Relaxed crystal structures

Tl2SnSe2 (P-3m1), relaxed in r2SCAN+rVV10:
{"group": "P-3m1", "cell": {"a": 4.246, "c": 9.572}, "sites": [["Sn", "1a", 0, 0, 0], ["Se", "2d", "1/3", "2/3", 0.1773], ["Tl", "2d", "2/3", "1/3", 0.3611]]}

Tl4SnTe3 (R-3m), relaxed in r2SCAN+rVV10:
{"group": "R-3m", "cell": {"a": 4.668, "c": 43.012}, "sites": [["Sn", "3a", 0, 0, 0], ["Te", "3b", 0, 0, 0.5], ["Te", "6c", 0, 0, 0.3731], ["Tl", "6c", 0, 0, 0.2536], ["Tl", "6c", 0, 0, 0.1267]]}

Tl4SnTe3 (R-3m), relaxed in r2SCAN+rVV10:
{"group": "R-3m", "cell": {"a": 4.534, "c": 46.259}, "sites": [["Sn", "3a", 0, 0, 0], ["Te", "3b", 0, 0, 0.5], ["Te", "6c", 0, 0, 0.3737], ["Tl", "6c", 0, 0, 0.0811], ["Tl", "6c", 0, 0, 0.2054]]}

Tl4BaSnTe4 (R-3m), relaxed in r2SCAN+rVV10:
{"group": "R-3m", "cell": {"a": 4.679, "c": 57.977}, "sites": [["Sn", "3a", 0, 0, 0], ["Ba", "3b", 0, 0, 0.5], ["Te", "6c", 0, 0, 0.3629], ["Te", "6c", 0, 0, 0.2035], ["Tl", "6c", 0, 0, 0.274], ["Tl", "6c", 0, 0, 0.0992]]}

BaTl4SnPo4 (R-3m), relaxed in r2SCAN+rVV10:
{"group": "R-3m", "cell": {"a": 4.805, "c": 57.654}, "sites": [["Sn", "3a", 0, 0, 0], ["Ba", "3b", 0, 0, 0.5], ["Po", "6c", 0, 0, 0.3635], ["Po", "6c", 0, 0, 0.2044], ["Tl", "6c", 0, 0, 0.2733], ["Tl", "6c", 0, 0, 0.0978]]}

Tl4BaSnTe4 (R-3m), relaxed in r2SCAN+rVV10:
{"group": "R-3m", "cell": {"a": 4.727, "c": 55.433}, "sites": [["Sn", "3a", 0, 0, 0], ["Ba", "3b", 0, 0, 0.5], ["Te", "6c", 0, 0, 0.3027], ["Te", "6c", 0, 0, 0.2048], ["Tl", "6c", 0, 0, 0.3944], ["Tl", "6c", 0, 0, 0.0977]]}

Tl4BaSnTe4 (P2/m), relaxed in r2SCAN+rVV10:
{"group": "P2/m", "cell": {"a": 8.229, "b": 4.733, "c": 9.571, "beta": 106.82}, "sites": [["Sn", "1a", 0, 0, 0], ["Ba", "1e", 0.5, 0.5, 0], ["Te", "2m", 0.3878, 0, 0.2145], ["Te", "2n", 0.917, 0.5, 0.1976], ["Tl", "2m", 0.7987, 0, 0.3783], ["Tl", "2n", 0.2969, 0.5, 0.4043]]}
